Relaxed point defects in InAs (P63mc)

Each is one defect in a periodic cell, named by the atoms that it adds and removes. Nearby atoms may have rearranged, and its site needn't be the most stable one. Unless it was free, the lattice is the bulk crystal's, which may come from another functional.

One As vacancy (As27In28, charge +3), relaxed in r2SCAN+rVV10:
55
Lattice="-8.5905 -7.4396 0 -10.7382 3.7198 0 0 0 -14.0792" pbc="T T T"
As -15.019 -3.73 -11.471
As -10.785 -3.698 -11.459
As -6.387 -3.701 -11.468
As -12.883 -0.013 -11.453
As -8.596 0 -11.465
As -4.299 -0.019 -11.479
As -10.737 3.646 -11.457
In -8.582 -4.962 -11.093
In -12.897 -4.991 -10.613
In -15.004 -1.264 -10.609
In -2.175 -1.252 -10.607
In -10.728 -1.21 -10.596
In -6.451 -1.212 -10.621
In -8.549 2.478 -10.608
As -12.913 -4.971 -7.965
As -15.029 -1.286 -7.968
As -10.733 -1.158 -7.953
As -6.451 -1.201 -7.97
As -2.224 -1.19 -7.963
As -8.533 2.47 -7.961
In -15.04 -3.734 -6.972
In -12.927 0.031 -7.05
In -8.57 -0.014 -6.977
In -4.327 0.038 -6.954
In -6.03 -3.483 -6.858
In -10.739 3.215 -6.859
In -11.174 -3.445 -6.847
As -14.991 -3.739 -4.374
As -12.888 -0.007 -4.423
As -8.606 0.035 -4.377
As -4.333 -0.033 -4.363
As -8.592 -7.424 -4.345
As -10.697 -3.739 -4.347
As -6.468 -3.745 -4.347
In -10.794 -6.246 -3.505
In -17.132 -2.533 -3.502
In -12.872 -2.476 -3.488
In -4.281 -2.524 -3.484
In -8.583 -2.43 -3.493
In -10.775 1.218 -3.479
In -6.458 1.226 -3.475
As -10.723 -6.201 -0.877
As -17.175 -2.487 -0.875
As -12.888 -2.478 -0.868
As -8.579 -2.489 -0.869
As -4.266 -2.479 -0.866
As -10.728 1.214 -0.861
As -6.437 1.232 -0.858
In -6.408 -3.709 -0.052
In -15.031 -3.723 -0.024
In -10.74 -3.708 -0.044
In -12.87 0 -0.001
In -8.57 -0.007 -0.014
In -4.278 0.014 -0.032
In -10.726 3.701 -0.043

One As vacancy (As27In28, charge -3), relaxed in r2SCAN+rVV10:
55
Lattice="-8.5905 -7.4396 0 -10.7382 3.7198 0 0 0 -14.0792" pbc="T T T"
In -10.734 -3.746 -14.077
In -8.609 -0.01 -14.064
In -15.017 -3.657 -14.038
In -6.392 -3.703 -14.026
In -12.804 0.068 -14.028
In -4.201 0.054 -14.026
In -19.043 -3.579 -13.479
As -10.863 -3.724 -11.452
As -6.631 -3.875 -11.396
As -15.289 -3.761 -11.411
As -8.535 -0.071 -11.433
As -4.087 -0.122 -11.382
As -12.884 0.202 -11.386
In -9.237 2.496 -10.939
In -8.911 -5.5 -10.842
In -13.045 -5.018 -10.662
In -6.357 -1.342 -10.595
In -15.049 -1.215 -10.644
In -10.781 -1.229 -10.638
In -1.545 -0.889 -10.457
As -8.611 -4.983 -8.065
As -8.671 2.538 -8.13
As -12.918 -4.945 -7.971
As -15.039 -1.215 -7.953
As -10.749 -1.239 -7.945
As -6.457 -1.207 -7.93
As -2.155 -1.221 -7.845
In -10.719 -3.757 -7.088
In -15.109 -3.742 -7.135
In -6.501 -3.731 -7.112
In -8.628 0.092 -7.115
In -8.587 -7.417 -6.989
In -12.89 -0.004 -7.03
In -4.309 0.019 -7.015
As -15.022 -3.733 -4.469
As -6.432 -3.712 -4.457
As -19.294 -3.717 -4.367
As -10.738 -3.74 -4.423
As -12.862 0.011 -4.382
As -8.577 0.02 -4.438
As -4.263 0.024 -4.363
In -17.137 -2.474 -3.527
In -12.895 -2.493 -3.516
In -8.591 -2.488 -3.54
In -4.299 -2.488 -3.502
In -6.433 1.237 -3.476
In -10.689 -6.211 -3.407
In -10.707 1.233 -3.428
As -8.568 -2.495 -0.897
As -17.126 -2.435 -0.917
As -12.856 -2.441 -0.87
As -4.261 -2.446 -0.858
As -10.548 -6.268 -0.764
As -6.406 1.255 -0.827
As -10.691 1.401 -0.794

One As vacancy (As27In28, charge +1), relaxed in r2SCAN+rVV10:
55
Lattice="-8.5905 -7.4396 0 -10.7382 3.7198 0 0 0 -14.0792" pbc="T T T"
In -8.573 -7.396 -14.035
In -10.692 -3.741 -14.03
In -6.473 -3.74 -14.049
As -15.011 -3.73 -11.465
As -12.9 -0.019 -11.476
As -8.615 -0.01 -11.456
As -4.319 -0.029 -11.479
As -6.471 -3.752 -11.384
As -10.725 -3.742 -11.365
As -10.734 3.69 -11.374
In -12.893 -4.994 -10.566
In -15.024 -1.252 -10.569
In -2.181 -1.26 -10.584
In -6.46 -1.237 -10.573
In -8.544 2.466 -10.558
In -10.758 -1.222 -10.539
In -8.591 -4.995 -10.425
As -12.827 -5.044 -7.925
As -10.777 -1.304 -7.902
As -6.535 -1.265 -7.927
As -15.088 -1.202 -7.928
As -2.13 -1.182 -7.947
As -8.536 2.579 -7.926
In -8.571 -7.159 -7.189
In -10.6 -3.847 -7.092
In -6.572 -3.775 -7.082
In -14.931 -3.693 -7.021
In -4.325 -0.091 -7
In -12.91 0.05 -7.001
In -8.669 0.062 -7.043
As -8.577 -7.389 -4.513
As -10.685 -3.754 -4.448
As -15.012 -3.714 -4.391
As -6.482 -3.733 -4.439
As -12.875 0.002 -4.38
As -8.595 0.011 -4.408
As -4.287 -0.015 -4.377
In -10.727 1.282 -3.558
In -10.708 -6.222 -3.512
In -17.191 -2.49 -3.519
In -12.85 -2.51 -3.543
In -8.597 -2.483 -3.503
In -4.318 -2.514 -3.532
In -6.446 1.226 -3.529
As -10.73 -6.211 -0.865
As -17.159 -2.494 -0.872
As -12.825 -2.5 -0.885
As -8.59 -2.471 -0.863
As -4.327 -2.52 -0.878
As -6.444 1.235 -0.889
As -10.746 1.286 -0.892
In -14.987 -3.718 -0.022
In -12.874 0.004 -0.042
In -8.603 0.032 -0.012
In -4.301 -0.019 -0.035

One As vacancy (As27In28, charge -1), relaxed in r2SCAN+rVV10:
55
Lattice="-8.5905 -7.4396 0 -10.7382 3.7198 0 0 0 -14.0792" pbc="T T T"
In -6.378 -3.637 -14.069
In -12.831 0.079 -14.077
In -15.06 -3.658 -14.027
In -4.264 0.038 -14.031
In -8.597 0.053 -14.049
In -8.596 -7.027 -13.631
As -10.874 -3.811 -11.466
As -15.351 -3.815 -11.392
As -6.459 -3.748 -11.437
As -12.835 -0.082 -11.445
As -3.987 -0.143 -11.398
As -8.469 -0.03 -11.417
In -8.655 -5.297 -11.088
In -13.072 -5.067 -10.62
In -15.04 -1.301 -10.574
In -10.635 -1.331 -10.623
In -6.278 -1.266 -10.52
In -1.565 -1.329 -10.538
In -9.179 2.407 -10.544
As -8.594 -5.073 -8.238
As -12.927 -4.965 -7.957
As -10.714 -1.262 -7.954
As -15.003 -1.217 -7.91
As -6.462 -1.242 -7.878
As -2.129 -1.233 -7.918
As -8.616 2.493 -7.915
In -10.689 -3.8 -7.183
In -6.518 -3.799 -7.155
In -8.598 -7.432 -6.998
In -15.055 -3.712 -7.045
In -12.834 0.002 -7.022
In -8.628 0.021 -7
In -4.3 -0.007 -7.047
As -10.718 -3.712 -4.502
As -6.475 -3.704 -4.48
As -8.589 -7.394 -4.376
As -15.052 -3.707 -4.401
As -12.824 0.039 -4.367
As -4.279 0.017 -4.41
As -8.622 0.043 -4.336
In -12.88 -2.487 -3.565
In -4.304 -2.495 -3.572
In -10.736 -6.168 -3.509
In -8.608 -2.477 -3.508
In -17.192 -2.444 -3.494
In -6.43 1.237 -3.491
In -10.73 1.334 -3.34
As -10.739 -6.151 -0.875
As -17.193 -2.411 -0.856
As -12.921 -2.413 -0.911
As -8.604 -2.45 -0.86
As -4.259 -2.426 -0.923
As -6.419 1.277 -0.842
As -10.709 1.514 -0.645
In -10.804 -3.665 -0.009

One As vacancy (As27In28, charge +2, atomic moments summing to 0.4 μB), relaxed in r2SCAN+rVV10:
55
Lattice="-8.5905 -7.4396 0 -10.7382 3.7198 0 0 0 -14.0792" pbc="T T T"
As -15.01 -3.729 -11.465
As -12.893 -0.017 -11.461
As -8.603 0.004 -11.462
As -4.314 -0.019 -11.477
As -10.788 -3.691 -11.43
As -6.397 -3.703 -11.439
As -10.74 3.669 -11.416
In -8.59 -4.943 -10.911
In -12.896 -4.995 -10.571
In -15.007 -1.265 -10.569
In -2.185 -1.256 -10.601
In -10.737 -1.194 -10.556
In -6.461 -1.209 -10.581
In -8.546 2.48 -10.586
As -2.196 -1.2 -7.959
As -12.824 -4.995 -7.93
As -15.09 -1.222 -7.934
As -10.769 -1.212 -7.921
As -6.492 -1.231 -7.94
As -8.491 2.52 -7.945
In -14.941 -3.694 -7.003
In -10.75 -3.674 -7.008
In -6.423 -3.664 -6.986
In -12.942 0.032 -7.02
In -8.623 0.021 -7.015
In -4.335 -0.02 -6.978
In -10.715 3.439 -6.94
As -8.584 -7.412 -4.366
As -15.009 -3.729 -4.39
As -10.699 -3.739 -4.4
As -6.473 -3.73 -4.385
As -12.884 -0.001 -4.403
As -8.602 0.01 -4.394
As -4.31 -0.018 -4.373
In -10.764 -6.217 -3.499
In -17.148 -2.494 -3.499
In -12.868 -2.495 -3.534
In -8.597 -2.469 -3.49
In -4.296 -2.511 -3.516
In -10.75 1.229 -3.508
In -6.459 1.224 -3.507
As -10.729 -6.203 -0.862
As -17.166 -2.489 -0.862
As -12.863 -2.484 -0.893
As -8.586 -2.476 -0.859
As -4.292 -2.494 -0.88
As -10.741 1.245 -0.87
As -6.441 1.237 -0.878
In -19.316 -3.711 -0.001
In -15.002 -3.718 -0.021
In -10.727 -3.715 -0.008
In -6.435 -3.716 -0.019
In -12.877 -0.002 -0.019
In -8.586 0.018 -0.013
In -4.294 -0.002 -0.032

One As vacancy (As27In28, charge -2, atomic moments summing to 0.5 μB), relaxed in r2SCAN+rVV10:
55
Lattice="-8.5905 -7.4396 0 -10.7382 3.7198 0 0 0 -14.0792" pbc="T T T"
In -8.597 0.022 -14.057
In -12.821 0.07 -14.052
In -15.05 -3.658 -14.037
In -6.394 -3.672 -14.043
In -4.229 0.054 -14.033
In -8.469 -7.194 -13.563
As -10.87 -3.769 -11.461
As -15.321 -3.784 -11.406
As -6.568 -3.819 -11.412
As -8.486 -0.056 -11.427
As -4.018 -0.124 -11.393
As -12.852 0.07 -11.411
In -8.799 -5.45 -10.943
In -9.186 2.444 -10.712
In -13.055 -5.035 -10.639
In -10.699 -1.283 -10.635
In -6.298 -1.315 -10.561
In -15.051 -1.247 -10.615
In -1.523 -1.102 -10.52
As -8.603 -5.021 -8.129
As -12.921 -4.951 -7.962
As -10.73 -1.25 -7.953
As -8.641 2.514 -8.01
As -15.025 -1.214 -7.935
As -6.452 -1.229 -7.908
As -2.133 -1.221 -7.895
In -10.705 -3.773 -7.126
In -6.507 -3.763 -7.116
In -15.078 -3.722 -7.088
In -8.622 0.048 -7.063
In -8.593 -7.422 -6.985
In -12.865 0.002 -7.039
In -4.301 0.007 -7.042
As -10.735 -3.715 -4.457
As -6.451 -3.703 -4.455
As -8.58 -7.413 -4.366
As -15.042 -3.713 -4.433
As -12.849 0.03 -4.385
As -8.596 0.032 -4.394
As -4.274 0.021 -4.396
In -10.725 -6.18 -3.466
In -17.172 -2.457 -3.506
In -12.894 -2.48 -3.539
In -8.601 -2.478 -3.522
In -4.299 -2.485 -3.527
In -6.431 1.241 -3.488
In -10.72 1.279 -3.398
As -8.591 -2.47 -0.878
As -17.17 -2.425 -0.881
As -12.898 -2.428 -0.889
As -4.264 -2.436 -0.881
As -10.642 -6.207 -0.83
As -6.411 1.266 -0.839
As -10.699 1.437 -0.735
In -10.774 -3.706 -0.007

One As vacancy (As27In28, charge -4, atomic moments summing to 0.6 μB), relaxed in r2SCAN+rVV10:
55
Lattice="-8.5905 -7.4396 0 -10.7382 3.7198 0 0 0 -14.0792" pbc="T T T"
In -10.731 -3.754 -14.041
In -15.042 -3.651 -14.048
In -6.386 -3.728 -14.041
In -8.625 -0.003 -14.04
In -12.808 0.058 -14.013
In -4.238 0.068 -14.02
In -19.183 -3.657 -13.415
As -15.194 -3.777 -11.423
As -10.696 -3.761 -11.412
As -6.597 -3.809 -11.417
As -4.155 -0.083 -11.384
As -8.582 0.049 -11.41
As -12.899 0.149 -11.377
In -9.203 2.697 -10.867
In -8.709 -5.597 -10.784
In -12.933 -4.967 -10.67
In -15.061 -1.23 -10.67
In -10.764 -1.239 -10.657
In -6.421 -1.274 -10.629
In -1.576 -0.904 -10.645
As -8.657 2.522 -8.073
As -8.611 -4.983 -8.017
As -12.911 -4.942 -7.967
As -15.047 -1.229 -7.966
As -10.755 -1.235 -7.951
As -6.455 -1.224 -7.946
As -2.145 -1.218 -7.947
In -15.103 -3.747 -7.111
In -10.722 -3.745 -7.077
In -6.496 -3.739 -7.096
In -12.905 0.017 -7.071
In -4.29 -0.002 -7.059
In -8.617 0.063 -7.107
In -0.013 0.003 -6.99
As -19.313 -3.723 -4.363
As -15.017 -3.728 -4.447
As -10.736 -3.733 -4.414
As -6.423 -3.719 -4.436
As -12.875 0.005 -4.414
As -8.581 0.007 -4.438
As -4.277 0.015 -4.399
In -17.147 -2.486 -3.494
In -12.885 -2.486 -3.499
In -8.584 -2.492 -3.519
In -4.289 -2.483 -3.496
In -6.437 1.231 -3.487
In -10.72 -6.209 -3.417
In -10.723 1.212 -3.445
As -17.208 -2.482 -0.878
As -8.567 -2.494 -0.879
As -12.86 -2.447 -0.855
As -4.26 -2.443 -0.856
As -10.593 -6.261 -0.785
As -6.433 1.255 -0.843
As -10.706 1.374 -0.82

One In vacancy (As28In27, charge -3), relaxed in r2SCAN+rVV10:
55
Lattice="-8.5905 -7.4396 0 -10.7382 3.7198 0 0 0 -14.0792" pbc="T T T"
As -10.743 3.71 -11.84
As -15.056 -3.73 -11.482
As -10.727 -3.736 -11.48
As -6.47 -3.732 -11.481
As -12.884 0.02 -11.481
As -8.586 0.022 -11.475
As -4.275 -0.027 -11.469
In -8.594 -5.108 -10.638
In -12.891 -4.96 -10.611
In -15.033 -1.228 -10.612
In -10.732 -1.236 -10.612
In -6.442 -1.239 -10.597
In -2.014 -1.163 -10.631
In -8.716 2.563 -10.638
As -8.596 -4.966 -7.954
As -8.613 2.503 -7.955
As -12.903 -4.944 -7.934
As -15.031 -1.219 -7.934
As -10.738 -1.235 -7.934
As -6.446 -1.227 -7.923
As -2.137 -1.218 -7.95
In -15.064 -3.717 -7.024
In -10.741 -3.738 -7.026
In -6.462 -3.731 -7.026
In -12.881 0.016 -7.021
In -8.603 0.017 -7.022
In -4.288 -0.002 -7.022
In -0.01 -0.001 -6.979
As -8.588 -7.434 -4.364
As -15.057 -3.708 -4.386
As -10.737 -3.747 -4.386
As -6.446 -3.742 -4.385
As -12.861 0.02 -4.383
As -8.604 0.016 -4.381
As -4.27 0.01 -4.381
In -12.89 -2.488 -3.499
In -8.597 -2.486 -3.478
In -4.303 -2.494 -3.476
In -6.436 1.227 -3.472
In -10.731 -6.222 -3.334
In -17.192 -2.493 -3.339
In -10.734 1.246 -3.337
As -12.888 -2.47 -0.857
As -8.6 -2.507 -0.838
As -4.284 -2.472 -0.836
As -6.442 1.246 -0.833
As -10.427 -6.386 -0.731
As -17.492 -2.651 -0.741
As -10.709 1.59 -0.733
In -10.766 -3.867 -0.077
In -6.413 -3.847 -0.08
In -15.152 -3.614 -0.084
In -8.7 0.038 -0.074
In -12.739 0.075 -0.08
In -4.18 0.093 -0.068

One In vacancy (As28In27, charge -2, atomic moments summing to 0.6 μB), loosely relaxed in r2SCAN+rVV10:
55
Lattice="-8.5905 -7.4396 0 -10.7382 3.7198 0 0 0 -14.0792" pbc="T T T"
As -8.587 -7.434 -11.902
As -15.062 -3.722 -11.452
As -10.73 -3.731 -11.465
As -12.872 0.027 -11.466
As -8.581 0.032 -11.456
As -6.474 -3.726 -11.45
As -4.261 -0.027 -11.444
In -8.605 -5.123 -10.63
In -12.891 -4.96 -10.595
In -15.029 -1.22 -10.599
In -10.727 -1.235 -10.594
In -6.443 -1.234 -10.576
In -1.99 -1.158 -10.63
In -8.735 2.568 -10.63
As -8.599 -4.967 -7.955
As -2.134 -1.217 -7.957
As -8.614 2.503 -7.958
As -12.91 -4.941 -7.926
As -15.024 -1.214 -7.93
As -10.737 -1.239 -7.927
As -6.442 -1.226 -7.91
In -15.071 -3.709 -7.032
In -10.744 -3.739 -7.035
In -6.462 -3.734 -7.04
In -12.874 0.02 -7.028
In -8.605 0.02 -7.034
In -4.281 0.004 -7.029
In -0.009 0.001 -7.004
As -15.059 -3.703 -4.387
As -10.736 -3.746 -4.392
As -6.445 -3.74 -4.393
As -12.849 0.025 -4.387
As -8.599 0.023 -4.392
As -4.257 0.015 -4.383
As -10.743 3.712 -4.399
In -12.889 -2.482 -3.517
In -8.597 -2.476 -3.503
In -4.297 -2.492 -3.501
In -6.429 1.233 -3.493
In -10.705 -6.217 -3.357
In -17.221 -2.5 -3.391
In -10.722 1.253 -3.345
As -12.912 -2.483 -0.87
As -8.639 -2.479 -0.858
As -4.284 -2.517 -0.857
As -17.486 -2.63 -0.764
As -6.416 1.221 -0.85
As -10.398 -6.405 -0.739
As -10.708 1.639 -0.732
In -12.733 0.056 -0.051
In -10.774 -3.882 -0.05
In -6.478 -3.812 -0.027
In -15.155 -3.681 -0.031
In -8.711 0.049 -0.042
In -4.178 0.026 -0.023

One interstitial As atom (As29In28, charge +1), relaxed in r2SCAN+rVV10:
57
Lattice="-8.5905 -7.4396 0 -10.7382 3.7198 0 0 0 -14.0792" pbc="T T T"
In -12.915 0.027 -14.059
In -10.657 -3.627 -14.05
In -8.613 0.196 -14.019
As -17.172 -3.57 -12.694
As -6.452 -3.809 -11.479
As -4.307 -0.072 -11.472
As -14.955 -3.706 -11.399
As -10.777 -3.727 -11.436
As -12.878 -0.055 -11.443
As -8.576 -0.082 -11.416
As -0.081 0.016 -11.424
In -6.433 -1.351 -10.571
In -12.834 -5.081 -10.532
In -8.632 -4.938 -10.532
In -10.743 -1.268 -10.529
In -2.207 -1.329 -10.543
In -15.029 -1.229 -10.507
In -8.588 2.301 -10.372
As -12.866 -4.954 -7.912
As -8.573 -4.93 -7.903
As -15.047 -1.205 -7.883
As -10.747 -1.225 -7.907
As -6.446 -1.232 -7.933
As -2.156 -1.227 -7.923
As -8.591 2.495 -7.79
In -4.314 -0.003 -7.052
In -8.63 -7.412 -7.035
In -14.998 -3.699 -7.04
In -10.722 -3.713 -7.043
In -6.452 -3.693 -6.989
In -12.891 0.007 -7.042
In -8.594 -0.035 -7.022
As -15.007 -3.747 -4.411
As -10.719 -3.714 -4.419
As -6.459 -3.714 -4.363
As -12.896 -0.004 -4.426
As -8.591 -0.027 -4.404
As -4.289 -0.023 -4.429
As -0.027 -0.018 -4.407
In -10.763 -6.197 -3.568
In -17.182 -2.528 -3.62
In -12.871 -2.489 -3.574
In -10.748 1.201 -3.565
In -6.44 1.193 -3.564
In -8.607 -2.491 -3.462
In -4.292 -2.5 -3.528
As -10.83 -6.073 -0.932
As -4.274 -2.457 -0.895
As -17.179 -2.392 -0.933
As -12.775 -2.408 -0.938
As -10.795 1.235 -0.928
As -6.423 1.214 -0.927
As -8.573 -2.332 -0.833
In -14.821 -3.747 -0.152
In -0.202 -0.011 -0.159
In -6.449 -3.631 -0.029
In -4.287 0.006 -0.015

One interstitial As atom (As29In28, charge +3), loosely relaxed in r2SCAN+rVV10:
57
Lattice="-8.5905 -7.4396 0 -10.7382 3.7198 0 0 0 -14.0792" pbc="T T T"
In -19.214 -3.651 -14.075
In -6.434 -3.702 -14.069
As -11.037 -3.611 -11.57
As -8.568 -0.295 -11.541
As -4.258 -0.018 -11.47
As -12.86 0.123 -11.511
As -6.483 -3.773 -11.406
As -15.13 -3.69 -11.427
As -8.501 -7.346 -11.28
In -8.889 -4.636 -10.69
In -8.506 2.117 -10.73
In -13.022 -5.012 -10.561
In -14.929 -1.153 -10.58
In -10.832 -1.202 -10.556
In -6.344 -1.284 -10.534
In -2.131 -1.169 -10.457
As -17.592 -2.702 -9.432
As -8.536 -5.052 -7.99
As -8.63 2.545 -8
As -12.905 -5.018 -7.937
As -15.076 -1.27 -7.949
As -10.821 -1.255 -7.932
As -2.243 -1.295 -7.856
As -6.466 -1.194 -7.914
In -15.011 -3.752 -7.016
In -10.873 -3.71 -6.997
In -6.445 -3.684 -7.021
In -8.666 -0.119 -7.005
In -0.143 -0.116 -6.902
In -12.956 -0.049 -6.94
In -4.34 -0.013 -6.931
As -10.712 -3.755 -4.397
As -15.03 -3.736 -4.41
As -6.437 -3.718 -4.417
As -8.592 0.034 -4.394
As -19.298 -3.715 -4.325
As -12.891 -0.001 -4.336
As -4.282 -0.002 -4.329
In -8.576 -2.485 -3.562
In -10.718 -6.236 -3.46
In -17.143 -2.47 -3.531
In -12.893 -2.509 -3.548
In -4.322 -2.496 -3.494
In -10.741 1.236 -3.478
In -6.433 1.237 -3.495
As -12.891 -2.474 -0.908
As -8.571 -2.498 -0.929
As -4.301 -2.481 -0.861
As -17.11 -2.445 -0.894
As -6.417 1.243 -0.857
As -10.691 -6.218 -0.811
As -10.72 1.283 -0.826
In -10.732 -3.693 -0.116
In -12.872 0.018 -0.064
In -8.573 -0.018 -0.095
In -15.009 -3.718 -0.002
In -4.273 -0.005 -0.02

One interstitial As atom (As29In28, charge -1), loosely relaxed in r2SCAN+rVV10:
57
Lattice="-8.5905 -7.4396 0 -10.7382 3.7198 0 0 0 -14.0792" pbc="T T T"
In -15.001 -3.707 -14.073
In -4.292 -0.006 -14.059
In -10.727 -3.706 -14.045
In -6.427 -3.724 -14.045
In -12.858 0.039 -14.042
As -8.547 -0.23 -11.646
As -19.262 -3.727 -11.536
As -14.994 -3.746 -11.457
As -6.398 -3.776 -11.417
As -10.687 -3.743 -11.423
As -12.862 0 -11.412
As -4.23 -0.031 -11.435
In -8.526 2.263 -10.849
In -12.846 -4.972 -10.592
In -6.38 -1.274 -10.583
In -8.536 -5.011 -10.496
In -15.002 -1.274 -10.473
In -10.717 -1.241 -10.524
In -2.032 -1.217 -10.534
As -9.497 1.803 -8.496
As -17.146 -3.381 -8.289
As -13.076 -4.933 -7.953
As -6.34 -1.26 -7.952
As -8.813 -4.535 -7.91
As -10.797 -1.143 -7.885
As -14.834 -0.98 -7.86
As -2.019 -0.906 -7.895
In -6.424 -3.746 -7.109
In -11.059 -3.56 -7.054
In -8.462 -0.056 -7.079
In -4.277 0.05 -7.051
In -12.752 0.352 -7.045
In -8.588 -6.939 -6.889
In -14.998 -3.49 -6.942
As -6.412 -3.726 -4.46
As -10.774 -3.713 -4.438
As -12.883 0.034 -4.42
As -8.57 0.003 -4.438
As -4.297 0.006 -4.415
As -8.589 -7.397 -4.327
As -15.014 -3.707 -4.34
In -8.583 -2.525 -3.625
In -10.774 -6.184 -3.507
In -17.163 -2.458 -3.49
In -12.865 -2.455 -3.49
In -4.297 -2.48 -3.516
In -10.737 1.224 -3.547
In -6.435 1.221 -3.512
As -8.576 -2.579 -0.987
As -10.769 -6.182 -0.882
As -17.155 -2.478 -0.866
As -4.29 -2.487 -0.871
As -12.863 -2.448 -0.858
As -10.72 1.246 -0.908
As -6.432 1.237 -0.877
In -8.578 -0.095 -0.155
In -8.601 -7.404 -0.055

One interstitial As atom (As29In28, charge -3), relaxed in r2SCAN+rVV10:
57
Lattice="-8.5905 -7.4396 0 -10.7382 3.7198 0 0 0 -14.0792" pbc="T T T"
In -8.598 -7.429 -14.017
In -15.049 -3.725 -14.031
In -10.746 -3.712 -14.033
In -6.423 -3.694 -14.018
In -12.868 0.034 -14.027
In -8.567 -0.022 -14.036
As -4.294 -0.011 -11.47
As -8.634 -7.406 -11.416
As -15.049 -3.763 -11.428
As -10.673 -3.729 -11.408
As -6.416 -3.74 -11.415
As -12.939 -0.055 -11.401
As -8.597 0.062 -11.405
In -12.859 -4.947 -10.618
In -2.145 -1.266 -10.584
In -6.456 -1.241 -10.596
In -10.731 -1.221 -10.53
In -8.538 -4.944 -10.275
In -15.059 -1.326 -10.295
In -8.634 2.559 -10.319
As -17.238 -2.433 -8.804
As -13.216 -5.004 -7.991
As -6.222 -1.469 -7.965
As -10.657 -1.235 -7.883
As -2.02 -0.981 -7.945
As -9.009 -4.52 -7.681
As -14.468 -1.136 -7.692
As -8.735 2.021 -7.707
In -8.472 -7.094 -7.17
In -6.253 -4.002 -7.211
In -15.357 -3.694 -7.175
In -4.265 0.006 -7.073
In -11.281 -3.624 -6.996
In -8.357 -0.413 -6.998
In -12.513 0.329 -6.976
As -8.581 -7.411 -4.481
As -6.439 -3.776 -4.5
As -15.08 -3.721 -4.468
As -10.857 -3.696 -4.365
As -8.563 -0.097 -4.372
As -4.293 -0.002 -4.425
As -12.82 0.047 -4.349
In -4.317 -2.515 -3.575
In -6.456 1.232 -3.551
In -10.734 -6.205 -3.548
In -8.605 -2.582 -3.545
In -17.196 -2.503 -3.485
In -12.977 -2.464 -3.475
In -10.676 1.267 -3.513
As -10.731 -6.193 -0.896
As -8.588 -2.511 -0.884
As -4.285 -2.488 -0.916
As -10.7 1.248 -0.857
As -6.441 1.235 -0.898
As -17.19 -2.471 -0.848
As -12.908 -2.461 -0.833
In -4.283 -0.001 -0.016

One interstitial As atom (As29In28, charge +2, atomic moments summing to 0.5 μB), loosely relaxed in r2SCAN+rVV10:
57
Lattice="-8.5905 -7.4396 0 -10.7382 3.7198 0 0 0 -14.0792" pbc="T T T"
As -15.052 -3.74 -11.479
As -6.467 -3.708 -11.479
As -10.968 -3.618 -11.546
As -8.592 -0.238 -11.514
As -12.962 0.043 -11.458
As -4.252 -0.013 -11.469
As -8.544 -7.391 -11.314
In -8.796 -4.615 -10.687
In -8.456 2.18 -10.708
In -12.956 -5.008 -10.555
In -6.36 -1.258 -10.552
In -10.852 -1.188 -10.55
In -15.084 -1.26 -10.538
In -2.152 -1.228 -10.477
As -17.854 -2.825 -9.382
As -12.918 -4.996 -7.934
As -8.629 -4.96 -7.912
As -15.055 -1.263 -7.907
As -2.201 -1.262 -7.867
As -10.8 -1.225 -7.928
As -6.438 -1.238 -7.924
As -8.595 2.447 -7.936
In -15.031 -3.751 -7.014
In -10.878 -3.678 -7.013
In -6.447 -3.717 -7.021
In -8.619 -0.119 -7.009
In -12.936 -0.022 -6.976
In -4.325 -0.007 -6.976
In -0.095 -0.082 -6.91
As -15.028 -3.742 -4.4
As -10.733 -3.743 -4.403
As -6.441 -3.721 -4.408
As -12.88 0.001 -4.366
As -8.596 0.01 -4.39
As -4.283 -0.003 -4.366
As -19.303 -3.724 -4.317
In -8.592 -2.495 -3.554
In -10.73 -6.223 -3.486
In -17.147 -2.478 -3.52
In -12.894 -2.496 -3.543
In -4.304 -2.496 -3.521
In -10.741 1.222 -3.467
In -6.439 1.215 -3.511
As -12.867 -2.45 -0.911
As -8.573 -2.482 -0.924
As -4.266 -2.464 -0.892
As -17.093 -2.433 -0.884
As -6.412 1.24 -0.875
As -10.69 -6.204 -0.834
As -10.719 1.281 -0.812
In -10.726 -3.691 -0.094
In -8.565 -0.003 -0.066
In -14.973 -3.716 -0.031
In -6.411 -3.664 -0.036
In -19.212 -3.64 -0.012
In -12.87 0.025 -0.005
In -4.265 0.006 -0.02

One interstitial As atom (As29In28, charge -2, atomic moments summing to 0.6 μB), relaxed in r2SCAN+rVV10:
57
Lattice="-8.5905 -7.4396 0 -10.7382 3.7198 0 0 0 -14.0792" pbc="T T T"
In -8.605 -7.433 -14.058
In -8.567 -0.023 -14.055
In -15.038 -3.725 -14.041
In -10.75 -3.712 -14.034
In -6.436 -3.718 -14.005
In -12.877 0.025 -14.044
As -4.308 -0.017 -11.461
As -0.059 -0.011 -11.453
As -15.05 -3.773 -11.434
As -6.44 -3.757 -11.389
As -10.691 -3.733 -11.404
As -12.963 -0.065 -11.417
As -8.604 0.011 -11.43
In -12.871 -4.958 -10.604
In -6.459 -1.251 -10.574
In -2.165 -1.283 -10.59
In -10.762 -1.22 -10.549
In -8.643 2.499 -10.426
In -8.567 -5.004 -10.344
In -15.082 -1.34 -10.325
As -17.235 -2.567 -8.753
As -13.109 -4.946 -7.965
As -2.045 -0.969 -7.955
As -6.215 -1.457 -7.944
As -10.679 -1.097 -7.903
As -8.715 2.092 -7.77
As -8.951 -4.583 -7.731
As -14.556 -1.107 -7.716
In -8.501 -7.151 -7.113
In -6.327 -4 -7.143
In -15.262 -3.705 -7.131
In -4.265 0.047 -7.052
In -11.167 -3.494 -7.011
In -8.334 -0.363 -6.997
In -12.609 0.357 -6.954
As -6.432 -3.761 -4.46
As -8.566 -7.413 -4.45
As -15.066 -3.723 -4.449
As -10.815 -3.689 -4.384
As -8.552 -0.073 -4.378
As -4.284 -0.002 -4.413
As -12.826 0.049 -4.337
In -10.73 -6.198 -3.553
In -8.593 -2.56 -3.522
In -17.178 -2.493 -3.479
In -12.948 -2.473 -3.492
In -4.307 -2.506 -3.541
In -6.439 1.232 -3.533
In -10.675 1.259 -3.512
As -10.74 -6.19 -0.901
As -12.903 -2.469 -0.851
As -8.588 -2.514 -0.87
As -4.303 -2.491 -0.887
As -10.707 1.237 -0.862
As -6.439 1.236 -0.889
As -17.185 -2.481 -0.844
In -4.286 0 -0.008
